Relaxed structures from a DFT study of these cases:
- HfCl4 adsorbed on a full inhibitor layer of pyrrole (bound by pyrrole → C4H4N* + ½ H2; 4.7 per nm²) on bare W(110)
- the reaction [C4H3N]H* + HfCl4 → [C4H3N]HfCl3* + HCl at a full inhibitor layer of pyrrole (bound by pyrrole → C4H4N* + ½ H2; 4.7 per nm²) on bare W(110)
- the reaction HfCl4 → HfCl3* + Cl* at a full inhibitor layer of pyrrole (bound by pyrrole → C4H4N* + ½ H2; 4.7 per nm²) on bare W(110)
- HfCl4 adsorbed on a full inhibitor layer of pyrrole (bound by pyrrole → C4H4N* + ½ H2; 4.7 per nm²), less one molecule per cell, on bare W(110)

They can include metastable forms and reference structures, such as a clean host or a free molecule. Learned potentials proposed many of the starting structures, and made any amorphous part.

A slab (C24H24N6W84), relaxed in r2SCAN+rVV10 with the first 42 atoms held:
138
Lattice="12.9382 0 0 -5.9863 11.47 0 0 0 25" pbc="T T F"
W 3.862 0.273 6
W 11.586 0.819 6
W 6.373 1.365 6
W 1.159 1.912 6
W 8.883 2.458 6
W 3.669 3.004 6
W -1.545 3.55 6
W 6.179 4.096 6
W 0.965 4.643 6
W 8.69 5.189 6
W 3.476 5.735 6
W -1.738 6.281 6
W 5.986 6.827 6
W 0.772 7.374 6
W 8.497 7.92 6
W 3.283 8.466 6
W -1.931 9.012 6
W 5.793 9.558 6
W 0.579 10.104 6
W -4.635 10.651 6
W 3.09 11.197 6
W 0 0 8.235
W 7.724 0.546 8.235
W 2.51 1.092 8.235
W 10.235 1.639 8.235
W 5.021 2.185 8.235
W -0.193 2.731 8.235
W 7.531 3.277 8.235
W 2.317 3.823 8.235
W 10.042 4.37 8.235
W 4.828 4.916 8.235
W -0.386 5.462 8.235
W 7.338 6.008 8.235
W 2.124 6.554 8.235
W -3.09 7.101 8.235
W 4.635 7.647 8.235
W -0.579 8.193 8.235
W 7.145 8.739 8.235
W 1.931 9.285 8.235
W -3.283 9.832 8.235
W 4.441 10.378 8.235
W -0.772 10.924 8.235
W 8.866 2.451 10.435
W 0.952 4.636 10.432
W 3.866 0.275 10.45
W 11.575 0.822 10.462
W 6.381 1.371 10.476
W 1.144 1.907 10.483
W 3.664 3.005 10.466
W -1.546 3.554 10.488
W 6.164 4.091 10.499
W 8.681 5.172 10.484
W 3.463 5.714 10.473
W -1.733 6.293 10.452
W 5.989 6.821 10.474
W 0.772 7.356 10.482
W 8.493 7.923 10.467
W 3.303 8.464 10.46
W -1.927 8.996 10.478
W 5.803 9.562 10.459
W 0.575 10.095 10.46
W -4.629 10.645 10.465
W 3.09 11.184 10.48
W 7.745 0.578 12.626
W 10.007 4.351 12.55
W 2.127 6.512 12.578
W 4.621 7.627 12.586
W -3.253 9.874 12.638
W -0.772 10.888 12.646
W 2.501 1.078 12.698
W 10.21 1.616 12.662
W 4.981 2.173 12.705
W -0.194 2.773 12.686
W 2.292 3.809 12.65
W 4.846 4.945 12.739
W 7.332 5.997 12.749
W -3.09 7.091 12.692
W -0.547 8.166 12.739
W 7.139 8.701 12.659
W 1.946 9.256 12.72
W 4.454 10.364 12.72
W 6.928 11.457 12.696
W 7.532 3.264 12.84
W -0.388 5.439 12.764
C -0.747 1.544 14.335
C -3.751 8.708 14.334
C 1.227 10.866 14.319
C 4.21 3.723 14.37
N 10.749 1.464 14.691
N 2.754 3.688 14.684
C 7.431 7.181 14.745
N 7.74 8.599 14.675
C -0.542 9.357 14.735
N -0.225 10.772 14.667
C 10.423 0.057 14.758
C 12.788 0.283 14.816
C 3.566 1.52 14.836
C 2.36 2.311 14.752
C 4.724 2.414 14.824
C 8.724 6.476 14.823
C -3.15 7.465 14.821
C 0.731 8.633 14.812
C 1.821 9.615 14.821
C 5.688 10.798 14.832
C -0.455 5.1 14.9
C 7.627 3.227 15.008
H 8.192 1.223 15.25
H 10.544 4.303 15.211
H 3.551 0.548 15.312
H 1.451 2.111 15.303
H 8.793 5.53 15.335
H 0.788 7.688 15.331
H 5.709 9.842 15.334
H 2.365 4.308 15.389
H 6.608 6.936 15.406
H -2.245 7.341 15.399
H -1.39 9.115 15.365
H 3.591 11.261 15.379
H -0.517 11.361 15.442
H 0.716 0.192 15.461
H 10.421 2.048 15.454
H 5.566 2.303 15.49
H 7.457 9.169 15.466
H 2.674 9.52 15.479
N -1.538 4.632 15.634
N 8.07 2.112 15.726
H 1.457 5.856 15.716
H 6.645 5.014 15.834
C 0.494 5.399 15.904
C 7.134 4.075 16.019
C -1.312 4.626 16.979
C 7.832 2.225 17.064
C -0.039 5.119 17.182
C 7.27 3.468 17.282
H 8.081 1.428 17.748
H -2.065 4.282 17.671
H 0.44 5.258 18.139
H 6.984 3.877 18.239

A slab (C24Cl4H24HfN6W84), relaxed in r2SCAN+rVV10 with the first 42 atoms held:
143
Lattice="12.9382 0 0 -5.9863 11.47 0 0 0 27.5" pbc="T T F"
W 3.862 0.273 6
W 11.586 0.819 6
W 6.373 1.365 6
W 1.159 1.912 6
W 8.883 2.458 6
W 3.669 3.004 6
W -1.545 3.55 6
W 6.179 4.096 6
W 0.965 4.643 6
W 8.69 5.189 6
W 3.476 5.735 6
W -1.738 6.281 6
W 5.986 6.827 6
W 0.772 7.374 6
W 8.497 7.92 6
W 3.283 8.466 6
W -1.931 9.012 6
W 5.793 9.558 6
W 0.579 10.104 6
W -4.635 10.651 6
W 3.09 11.197 6
W 0 0 8.235
W 7.724 0.546 8.235
W 2.51 1.092 8.235
W 10.235 1.639 8.235
W 5.021 2.185 8.235
W -0.193 2.731 8.235
W 7.531 3.277 8.235
W 2.317 3.823 8.235
W 10.042 4.37 8.235
W 4.828 4.916 8.235
W -0.386 5.462 8.235
W 7.338 6.008 8.235
W 2.124 6.554 8.235
W -3.09 7.101 8.235
W 4.635 7.647 8.235
W -0.579 8.193 8.235
W 7.145 8.739 8.235
W 1.931 9.285 8.235
W -3.283 9.832 8.235
W 4.441 10.378 8.235
W -0.772 10.924 8.235
W 8.872 2.455 10.446
W 3.866 0.281 10.455
W 11.587 0.825 10.471
W 6.378 1.373 10.478
W 1.145 1.901 10.487
W 3.654 3.007 10.471
W -1.55 3.535 10.496
W 6.167 4.09 10.497
W 0.938 4.62 10.455
W 8.684 5.17 10.493
W 3.468 5.724 10.477
W -1.728 6.285 10.451
W 5.991 6.819 10.478
W 0.786 7.373 10.456
W 8.494 7.92 10.463
W 3.306 8.467 10.459
W -1.927 9.002 10.472
W 5.804 9.54 10.458
W 0.574 10.101 10.461
W -4.625 10.643 10.458
W 3.086 11.187 10.465
W 7.74 0.57 12.631
W 10.031 4.337 12.589
W -0.393 5.504 12.626
W 2.105 6.514 12.558
W -3.242 9.885 12.632
W 2.484 1.089 12.695
W 10.208 1.587 12.657
W 4.983 2.158 12.713
W 2.283 3.826 12.674
W 4.862 4.928 12.708
W 7.336 5.992 12.737
W -3.093 7.101 12.678
W 4.595 7.624 12.677
W -0.573 8.167 12.721
W 7.143 8.689 12.653
W 1.93 9.254 12.671
W 4.46 10.352 12.672
W -0.777 10.892 12.667
W 6.92 11.441 12.678
W -0.2 2.797 12.841
W 7.55 3.258 12.839
C 12.18 1.404 14.336
C -3.74 8.716 14.325
C 1.225 10.813 14.3
C 4.262 3.726 14.357
H 2.927 9.397 14.368
C -0.891 4.187 14.452
N 10.741 1.307 14.696
C 2.376 2.347 14.746
N 2.799 3.729 14.7
C 7.422 7.217 14.732
C 0.844 8.521 14.702
N 7.754 8.624 14.663
C -0.472 9.212 14.72
N -0.192 10.654 14.694
C 4.459 11.361 14.731
C 12.799 0.171 14.82
C 3.583 1.534 14.817
C 4.749 2.414 14.827
H 10.027 3.463 14.838
C 8.687 6.492 14.789
C -3.162 7.457 14.798
C 5.723 10.669 14.821
C 1.893 9.592 14.867
C 7.618 3.221 15
N 10.791 4.083 15.112
H 0.871 5.304 15.179
H 0.931 7.542 15.177
H 3.565 0.565 15.299
H 8.234 1.231 15.287
H 1.49 2.146 15.335
C -0.164 5.044 15.317
H 8.732 5.532 15.27
H 5.742 9.698 15.289
H 0.758 0.087 15.42
H 6.589 6.979 15.379
H -2.268 7.315 15.385
Cl 4.121 7.481 15.365
H -1.244 8.942 15.433
H 3.628 11.087 15.372
H 10.476 1.809 15.541
H 5.581 2.275 15.5
H 2.544 4.315 15.489
H 7.469 9.197 15.451
H -0.442 11.167 15.536
N 8.086 2.126 15.743
H 6.598 5.003 15.793
C 7.111 4.078 15.995
C -2.154 4.756 16.3
C -0.946 5.384 16.448
H 9.921 4.712 16.947
Hf 2.524 8.806 16.888
C 7.846 2.263 17.08
C 7.258 3.499 17.27
H -0.634 5.977 17.293
H 8.095 1.478 17.777
Cl 1.951 6.721 17.83
Cl 0.763 10.083 17.814
Cl 4.294 9.866 17.977
H 6.958 3.918 18.218

A slab (C24Cl4H24HfN6W84), relaxed in r2SCAN+rVV10 with the first 42 atoms held:
143
Lattice="12.9382 0 0 -5.9863 11.47 0 0 0 27.5" pbc="T T F"
W 3.862 0.273 6
W 11.586 0.819 6
W 6.373 1.365 6
W 1.159 1.912 6
W 8.883 2.458 6
W 3.669 3.004 6
W -1.545 3.55 6
W 6.179 4.096 6
W 0.965 4.643 6
W 8.69 5.189 6
W 3.476 5.735 6
W -1.738 6.281 6
W 5.986 6.827 6
W 0.772 7.374 6
W 8.497 7.92 6
W 3.283 8.466 6
W -1.931 9.012 6
W 5.793 9.558 6
W 0.579 10.104 6
W -4.635 10.651 6
W 3.09 11.197 6
W 0 0 8.235
W 7.724 0.546 8.235
W 2.51 1.092 8.235
W 10.235 1.639 8.235
W 5.021 2.185 8.235
W -0.193 2.731 8.235
W 7.531 3.277 8.235
W 2.317 3.823 8.235
W 10.042 4.37 8.235
W 4.828 4.916 8.235
W -0.386 5.462 8.235
W 7.338 6.008 8.235
W 2.124 6.554 8.235
W -3.09 7.101 8.235
W 4.635 7.647 8.235
W -0.579 8.193 8.235
W 7.145 8.739 8.235
W 1.931 9.285 8.235
W -3.283 9.832 8.235
W 4.441 10.378 8.235
W -0.772 10.924 8.235
W 8.876 2.454 10.442
W 3.869 0.275 10.455
W 11.587 0.826 10.473
W 6.385 1.377 10.469
W 1.144 1.896 10.481
W 3.655 3.004 10.464
W -1.549 3.535 10.498
W 6.169 4.09 10.499
W 0.943 4.628 10.461
W 8.688 5.17 10.49
W 3.467 5.719 10.478
W -1.723 6.288 10.46
W 5.99 6.821 10.469
W 0.783 7.375 10.465
W 8.492 7.918 10.461
W 3.296 8.464 10.47
W -1.933 8.993 10.467
W 5.795 9.547 10.455
W 0.571 10.099 10.458
W -4.627 10.64 10.459
W 3.086 11.19 10.47
W 7.736 0.585 12.631
W 10.033 4.336 12.585
W -0.363 5.507 12.633
W 2.128 6.497 12.609
W 4.625 7.659 12.628
W -3.254 9.87 12.631
W -0.776 10.89 12.597
W 2.477 1.072 12.7
W 10.207 1.582 12.66
W 4.98 2.153 12.7
W 2.287 3.805 12.66
W 4.869 4.903 12.701
W 7.341 5.993 12.73
W -3.096 7.098 12.691
W -0.589 8.17 12.742
W 7.127 8.683 12.654
W 1.893 9.295 12.673
W 4.437 10.334 12.704
W 6.91 11.433 12.677
W -0.198 2.787 12.835
W 7.549 3.257 12.83
C 12.175 1.391 14.329
C 4.236 3.665 14.319
C -3.76 8.706 14.328
C 1.19 10.843 14.305
C -0.899 4.176 14.439
N 10.738 1.308 14.704
N 2.783 3.733 14.678
C 7.38 7.23 14.73
N 7.734 8.632 14.661
C -0.642 9.274 14.738
C 12.789 0.16 14.827
C 3.475 1.517 14.84
C 2.31 2.377 14.753
C 4.686 2.351 14.817
H 10.017 3.457 14.819
C 8.64 6.487 14.79
Cl 3.528 6.842 14.792
C -3.194 7.44 14.808
C 0.669 8.546 14.773
C 1.774 9.55 14.819
N -0.232 10.696 14.824
C 4.447 11.365 14.761
C 5.703 10.671 14.864
H 5.129 0.015 14.97
C 7.54 3.28 14.98
N 10.778 4.082 15.092
H 0.872 5.271 15.173
H 2.756 9.345 15.225
H 1.405 2.215 15.324
C -0.161 5.004 15.32
H 8.675 5.531 15.28
H 0.758 7.585 15.259
H 5.719 9.698 15.331
H 0.756 0.079 15.415
H 3.4 0.589 15.398
H 8.399 1.415 15.436
H 2.56 4.365 15.441
H 6.542 7.004 15.379
H -2.32 7.291 15.425
H -1.48 9.026 15.389
H 7.457 9.215 15.443
H 3.614 11.103 15.398
H 5.491 2.231 15.53
H 10.509 1.825 15.551
H 6.344 5.005 15.621
N 8.134 2.315 15.809
C 6.951 4.163 15.905
C -2.157 4.727 16.295
C -0.936 5.326 16.459
Hf 0.704 10.086 16.776
H 9.917 4.684 16.942
C 7.913 2.563 17.134
C 7.192 3.736 17.223
H -0.621 5.899 17.315
Cl 5.256 0.236 17.711
Cl 2.736 10.692 17.81
H 8.258 1.886 17.898
H 6.864 4.207 18.136
Cl 0.165 8.239 18.108
